Relaxed structures from a DFT study of Fe on Al's site at the prismatic stacking fault on (11-20) in AlN (P63mc)

They can include metastable forms and reference structures, such as a clean host or a free molecule. Learned potentials proposed many of the starting structures, and made any amorphous part.

A guest at one site (Al119FeN120, net moment 5 μB), relaxed in r2SCAN:
240
Lattice="9.9579 0 0 0 10.7633 0 -2.4895 0 23.4933" pbc="T T T"
Al 0.011 0.896 0.713
N 3.089 0.896 0.715
Al 4.989 0.896 0.716
N 8.069 0.897 0.716
N 0.599 4.483 0.704
Al 2.499 4.483 0.714
N 5.58 4.484 0.714
Al 7.479 4.485 0.713
Al 0.011 6.277 0.714
N 3.089 6.277 0.716
Al 4.989 6.278 0.716
N 8.069 6.278 0.715
N 0.6 9.867 0.713
Al 2.5 9.866 0.716
N 5.579 9.866 0.716
Al 7.478 9.867 0.715
N 0.6 1.792 2.268
Al 2.501 1.793 2.269
N 5.58 1.792 2.269
Al 7.479 1.793 2.27
Al 0.009 3.585 2.256
N 3.093 3.585 2.266
Al 4.99 3.585 2.266
N 8.067 3.588 2.268
N 0.599 7.181 2.263
Al 2.499 7.176 2.269
N 5.58 7.175 2.269
Al 7.479 7.177 2.267
Al 0.009 8.969 2.264
N 3.09 8.97 2.269
Al 4.989 8.968 2.269
N 8.068 8.97 2.268
Al 0.009 0.885 3.816
N 3.093 0.895 3.819
Al 4.99 0.892 3.821
N 8.067 0.896 3.823
N 0.622 4.515 3.767
Al 2.514 4.488 3.819
N 5.571 4.486 3.819
Al 7.47 4.491 3.814
Al 0.009 6.29 3.818
N 3.093 6.285 3.824
Al 4.99 6.281 3.823
N 8.067 6.281 3.822
N 0.599 9.856 3.818
Al 2.499 9.866 3.823
N 5.58 9.862 3.824
Al 7.479 9.864 3.823
N 0.622 1.724 5.38
Al 2.514 1.789 5.379
N 5.571 1.784 5.38
Al 7.47 1.784 5.378
Fe 0.015 3.584 5.378
N 3.091 3.59 5.38
Al 4.997 3.585 5.379
N 8.005 3.59 5.38
N 0.6 7.172 5.38
Al 2.501 7.178 5.378
N 5.58 7.173 5.38
Al 7.479 7.177 5.379
Al 0.012 8.967 5.379
N 3.089 8.973 5.38
Al 4.989 8.967 5.379
N 8.069 8.971 5.38
Al 0.007 0.875 6.939
N 3.093 0.902 6.938
Al 4.988 0.883 6.934
N 8.067 0.902 6.934
Al 2.512 4.497 6.936
N 5.571 4.479 6.939
Al 7.468 4.499 6.94
Al 0.007 6.28 6.936
N 3.092 6.292 6.933
Al 4.988 6.273 6.931
N 8.067 6.288 6.935
N 0.599 9.848 6.939
Al 2.498 9.874 6.932
N 5.579 9.855 6.934
Al 7.477 9.872 6.931
N 0.621 4.506 6.99
N 0.607 1.782 8.485
Al 2.501 1.813 8.491
N 5.588 1.783 8.484
Al 7.479 1.814 8.49
Al 0.009 3.562 8.504
N 3.1 3.593 8.488
Al 4.99 3.564 8.494
N 8.075 3.596 8.486
N 0.607 7.17 8.491
Al 2.499 7.197 8.491
N 5.587 7.166 8.486
Al 7.479 7.197 8.493
Al 0.01 8.947 8.496
Al 4.989 8.947 8.491
N 3.098 8.977 8.486
N 8.075 8.978 8.486
Al 0.018 0.893 10.013
Al 4.996 0.893 10.011
N 3.1 0.959 10.012
N 8.079 0.96 10.012
N 0.61 4.415 10.024
N 5.59 4.42 10.014
Al 2.506 4.484 10.013
Al 7.486 4.486 10.014
Al 0.018 6.271 10.013
N 3.099 6.339 10.011
Al 4.995 6.273 10.011
N 8.079 6.339 10.012
N 0.611 9.804 10.014
N 5.589 9.803 10.012
Al 2.507 9.869 10.011
Al 7.485 9.87 10.011
Al 2.507 0.893 11.816
Al 7.486 0.894 11.816
N 0.611 0.96 11.816
N 5.59 0.96 11.814
N 3.101 4.421 11.816
N 8.078 4.422 11.817
Al 0.016 4.488 11.822
Al 4.996 4.487 11.817
N 0.611 6.341 11.816
Al 2.507 6.274 11.816
N 5.589 6.342 11.814
Al 7.485 6.275 11.816
N 3.1 9.803 11.815
N 8.079 9.803 11.815
Al 0.017 9.869 11.817
Al 4.996 9.869 11.815
Al 0.01 1.815 13.336
N 3.097 1.784 13.341
Al 4.989 1.815 13.335
N 8.076 1.785 13.341
N 0.608 3.596 13.345
Al 2.5 3.565 13.336
N 5.586 3.596 13.342
Al 7.478 3.565 13.336
Al 0.01 7.197 13.336
N 3.097 7.166 13.341
Al 4.989 7.197 13.335
N 8.076 7.167 13.341
Al 2.5 8.947 13.335
Al 7.479 8.948 13.335
N 0.608 8.978 13.342
N 5.587 8.978 13.341
N 0.6 0.904 14.891
Al 2.498 0.886 14.894
N 5.579 0.904 14.89
Al 7.477 0.886 14.893
Al 0.009 4.494 14.895
N 3.089 4.476 14.891
Al 4.988 4.494 14.894
N 8.068 4.477 14.891
N 0.6 6.286 14.891
Al 2.498 6.268 14.893
N 5.579 6.286 14.89
Al 7.477 6.268 14.893
Al 0.009 9.876 14.894
N 3.089 9.858 14.891
Al 4.988 9.876 14.893
N 8.068 9.858 14.891
Al 0.011 1.796 16.444
N 3.089 1.791 16.443
Al 4.989 1.796 16.444
N 8.068 1.791 16.442
N 0.6 3.59 16.444
Al 2.5 3.585 16.444
N 5.579 3.59 16.442
Al 7.479 3.585 16.444
Al 0.01 7.178 16.444
N 3.089 7.172 16.443
Al 4.989 7.177 16.444
N 8.068 7.172 16.442
N 0.6 8.971 16.443
Al 2.5 8.966 16.444
N 5.579 8.971 16.442
Al 7.479 8.966 16.444
N 0.6 0.897 17.997
Al 2.5 0.895 17.997
N 5.579 0.897 17.997
Al 7.479 0.895 17.996
N -1.89 4.483 17.996
Al 0.01 4.485 17.997
N 3.089 4.483 17.997
Al 4.989 4.485 17.996
N 0.6 6.279 17.997
Al 2.5 6.277 17.997
N 5.579 6.279 17.997
Al 7.479 6.277 17.996
N -1.89 9.865 17.996
Al 0.01 9.867 17.997
N 3.089 9.865 17.997
Al 4.989 9.867 17.997
N -1.89 1.793 19.549
Al 0.01 1.793 19.55
N 3.089 1.793 19.55
Al 4.989 1.793 19.55
N 0.6 3.587 19.549
Al 2.5 3.587 19.55
N 5.579 3.587 19.549
Al 7.479 3.586 19.548
N -1.89 7.175 19.549
Al 0.01 7.175 19.55
N 3.089 7.175 19.55
Al 4.989 7.175 19.55
N 0.6 8.969 19.55
Al 2.5 8.968 19.55
N 5.579 8.969 19.549
Al 7.479 8.968 19.549
N 0.6 0.896 21.102
Al 2.5 0.896 21.103
N 5.579 0.896 21.102
Al 7.479 0.895 21.101
N -1.889 4.484 21.099
Al 0.01 4.484 21.102
N 3.089 4.484 21.102
Al 4.989 4.484 21.101
N 0.6 6.278 21.103
Al 2.5 6.278 21.103
N 5.579 6.278 21.102
Al 7.479 6.278 21.102
N -1.89 9.865 21.102
Al 0.01 9.866 21.103
N 3.089 9.866 21.103
Al 4.989 9.866 21.102
Al 7.478 3.586 22.649
N -1.89 1.793 22.653
Al 0.011 1.793 22.655
N 3.089 1.793 22.656
Al 4.989 1.793 22.655
N 0.6 3.587 22.654
Al 2.5 3.587 22.655
N 5.578 3.586 22.654
N -1.89 7.175 22.654
Al 0.01 7.175 22.656
N 3.089 7.175 22.656
Al 4.989 7.175 22.655
N 0.6 8.968 22.656
Al 2.5 8.968 22.656
N 5.579 8.969 22.656
Al 7.479 8.969 22.654

A guest at one site (Al119FeN120, net moment 5 μB), relaxed in r2SCAN:
240
Lattice="9.9579 0 0 0 10.7633 0 -2.4895 0 23.4933" pbc="T T T"
Al 0.01 0.894 0.723
N 3.087 0.896 0.72
Al 4.987 0.887 0.728
N 8.071 0.896 0.724
N 0.591 4.488 0.725
Al 2.49 4.491 0.729
Al 7.492 4.489 0.725
Al 0.01 6.284 0.72
N 3.087 6.281 0.721
Al 4.987 6.292 0.725
N 8.071 6.285 0.719
N 0.6 9.865 0.72
Al 2.499 9.864 0.72
N 5.577 9.859 0.725
Al 7.477 9.866 0.721
N 5.6 4.517 0.776
N 0.6 1.793 2.275
Al 2.499 1.795 2.274
N 5.578 1.793 2.276
Al 7.479 1.794 2.275
Al 0.01 3.587 2.278
N 3.087 3.589 2.276
Al 4.987 3.586 2.288
N 8.071 3.586 2.278
N 0.6 7.177 2.275
Al 2.499 7.178 2.276
N 5.577 7.182 2.281
Al 7.477 7.177 2.274
Al 0.009 8.97 2.275
N 3.088 8.971 2.276
Al 4.987 8.97 2.28
N 8.068 8.971 2.275
Al 0.009 0.896 3.828
N 3.089 0.899 3.828
Al 4.989 0.897 3.831
N 8.067 0.898 3.829
N 0.6 4.484 3.83
Al 2.499 4.487 3.831
N 5.577 4.483 3.839
Al 7.477 4.485 3.829
Al 0.009 6.278 3.828
N 3.089 6.28 3.828
Al 4.989 6.277 3.83
N 8.067 6.28 3.827
N 0.599 9.866 3.828
Al 2.498 9.869 3.828
N 5.578 9.867 3.831
Al 7.478 9.868 3.828
N 0.599 1.791 5.383
Al 2.499 1.797 5.382
N 5.578 1.791 5.385
Al 7.478 1.797 5.382
Al 0.01 3.586 5.382
N 3.088 3.59 5.384
Al 4.988 3.585 5.388
N 8.068 3.591 5.384
N 0.599 7.173 5.382
Al 2.499 7.178 5.381
N 5.578 7.174 5.384
Al 7.478 7.178 5.381
Al 0.01 8.967 5.381
N 3.088 8.973 5.382
Al 4.989 8.967 5.382
N 8.067 8.972 5.382
Al 0.008 0.887 6.932
N 3.088 0.905 6.935
Al 4.987 0.887 6.933
N 8.067 0.905 6.935
N 0.599 4.477 6.935
Al 2.497 4.495 6.933
N 5.578 4.477 6.939
Al 7.476 4.495 6.933
Al 0.008 6.269 6.932
N 3.088 6.287 6.935
Al 4.987 6.269 6.933
N 8.067 6.287 6.935
N 0.599 9.859 6.934
Al 2.497 9.876 6.932
N 5.578 9.859 6.936
Al 7.476 9.876 6.932
N 0.607 1.785 8.484
Al 2.499 1.816 8.49
N 5.586 1.785 8.485
Al 7.478 1.816 8.491
Al 0.009 3.566 8.491
N 3.096 3.597 8.485
Al 4.988 3.566 8.492
N 8.075 3.597 8.485
N 0.607 7.167 8.484
Al 2.499 7.198 8.49
N 5.586 7.167 8.485
Al 7.478 7.197 8.49
Al 0.009 8.948 8.49
Al 4.988 8.948 8.491
N 3.096 8.978 8.484
N 8.075 8.978 8.484
Al 0.016 0.894 10.01
Al 4.995 0.894 10.01
N 3.099 0.96 10.01
N 8.078 0.96 10.011
N 0.61 4.422 10.01
N 5.589 4.422 10.012
Al 2.506 4.488 10.009
Al 7.485 4.488 10.01
Al 0.016 6.276 10.009
N 3.099 6.342 10.01
Al 4.995 6.276 10.01
N 8.078 6.342 10.011
N 0.61 9.803 10.01
N 5.589 9.803 10.011
Al 2.506 9.87 10.009
Al 7.485 9.87 10.01
Al 2.506 0.894 11.813
Al 7.485 0.894 11.814
N 0.61 0.96 11.813
N 5.589 0.96 11.813
N 3.099 4.422 11.812
N 8.078 4.422 11.813
Al 0.016 4.488 11.813
Al 4.995 4.488 11.814
N 0.61 6.342 11.813
Al 2.506 6.276 11.813
N 5.589 6.342 11.813
Al 7.485 6.276 11.814
N 3.099 9.803 11.813
N 8.078 9.803 11.813
Al 0.016 9.87 11.814
Al 4.995 9.869 11.814
Al 0.009 1.816 13.333
N 3.096 1.785 13.338
Al 4.988 1.816 13.333
N 8.075 1.785 13.339
N 0.607 3.597 13.339
Al 2.499 3.566 13.331
N 5.586 3.597 13.339
Al 7.478 3.566 13.333
Al 0.009 7.197 13.333
N 3.096 7.167 13.339
Al 4.988 7.197 13.333
N 8.075 7.167 13.34
Al 2.499 8.948 13.333
Al 7.478 8.948 13.333
N 0.607 8.978 13.339
N 5.586 8.978 13.34
N 0.599 0.905 14.889
Al 2.497 0.887 14.89
N 5.578 0.905 14.889
Al 7.476 0.887 14.892
Al 0.007 4.495 14.89
N 3.088 4.477 14.885
Al 4.987 4.495 14.891
N 8.067 4.477 14.888
N 0.599 6.287 14.889
Al 2.497 6.269 14.891
N 5.578 6.287 14.889
Al 7.476 6.269 14.892
Al 0.008 9.876 14.891
N 3.088 9.859 14.888
Al 4.987 9.876 14.892
N 8.067 9.859 14.889
Al 0.009 1.797 16.442
N 3.088 1.791 16.439
Al 4.989 1.797 16.442
N 8.067 1.791 16.441
N 0.598 3.59 16.439
Al 2.499 3.585 16.436
N 5.578 3.591 16.44
Al 7.478 3.586 16.441
Al 0.01 7.178 16.442
N 3.088 7.174 16.439
Al 4.988 7.178 16.442
N 8.067 7.173 16.441
N 0.599 8.973 16.441
Al 2.499 8.967 16.441
N 5.578 8.972 16.441
Al 7.478 8.967 16.442
N 0.599 0.899 17.996
Al 2.499 0.897 17.992
N 5.578 0.898 17.995
Al 7.478 0.896 17.995
N -1.89 4.484 17.994
Al 0.009 4.486 17.993
N 3.088 4.483 17.984
Al 4.987 4.485 17.994
N 0.599 6.28 17.995
Al 2.5 6.277 17.994
N 5.577 6.279 17.996
Al 7.477 6.278 17.996
N -1.891 9.866 17.996
Al 0.009 9.869 17.995
N 3.089 9.867 17.993
Al 4.989 9.868 17.995
N -1.889 1.793 19.549
Al 0.01 1.795 19.55
N 3.088 1.793 19.547
Al 4.989 1.794 19.549
N 0.598 3.589 19.547
Al 2.497 3.586 19.536
N 5.581 3.586 19.545
Al 7.478 3.587 19.546
N -1.89 7.176 19.548
Al 0.009 7.178 19.547
N 3.088 7.182 19.543
Al 4.987 7.177 19.549
N 0.598 8.971 19.548
Al 2.498 8.97 19.544
N 5.579 8.971 19.548
Al 7.478 8.97 19.549
N 3.11 4.517 21.047
N 0.598 0.896 21.103
Al 2.497 0.887 21.095
N 5.581 0.896 21.099
Al 7.478 0.894 21.101
N -1.898 4.488 21.099
Al 0 4.491 21.094
Al 5.002 4.489 21.099
N 0.598 6.281 21.102
Al 2.497 6.292 21.098
N 5.581 6.285 21.104
Al 7.478 6.284 21.103
N -1.89 9.865 21.103
Al 0.009 9.864 21.103
N 3.088 9.859 21.098
Al 4.988 9.866 21.102
N 3.111 1.729 22.658
N -1.898 1.788 22.658
Al 0 1.783 22.658
Al 5.002 1.788 22.658
N 0.536 3.589 22.658
Fe 2.504 3.589 22.658
N 5.579 3.589 22.658
Al 7.485 3.588 22.658
N -1.889 7.177 22.658
Al 0.01 7.176 22.658
N 3.088 7.177 22.658
Al 4.989 7.178 22.658
N 0.6 8.97 22.658
Al 2.5 8.972 22.658
N 5.577 8.972 22.658
Al 7.477 8.971 22.658
